Relaxed crystal structures

Nb2In4C5 (R-3m), relaxed in r2SCAN:
{"group": "R-3m", "cell": {"a": 3.492, "c": 45.737}, "sites": [["Nb", "6c", 0, 0, 0.3583], ["In", "6c", 0, 0, 0.0793], ["In", "6c", 0, 0, 0.1944], ["C", "3a", 0, 0, 0], ["C", "6c", 0, 0, 0.1277], ["C", "6c", 0, 0, 0.279]]}

Ta2Ga4C5 (R-3m), relaxed in r2SCAN:
{"group": "R-3m", "cell": {"a": 3.276, "c": 41.688}, "sites": [["Ta", "6c", 0, 0, 0.3618], ["Ga", "6c", 0, 0, 0.0847], ["Ga", "6c", 0, 0, 0.1925], ["C", "3a", 0, 0, 0], ["C", "6c", 0, 0, 0.1324], ["C", "6c", 0, 0, 0.2715]]}

Nb2Ga4C5 (R-3m), relaxed in r2SCAN:
{"group": "R-3m", "cell": {"a": 3.286, "c": 41.662}, "sites": [["Nb", "6c", 0, 0, 0.362], ["Ga", "6c", 0, 0, 0.0846], ["Ga", "6c", 0, 0, 0.1925], ["C", "3a", 0, 0, 0], ["C", "6c", 0, 0, 0.1325], ["C", "6c", 0, 0, 0.2709]]}
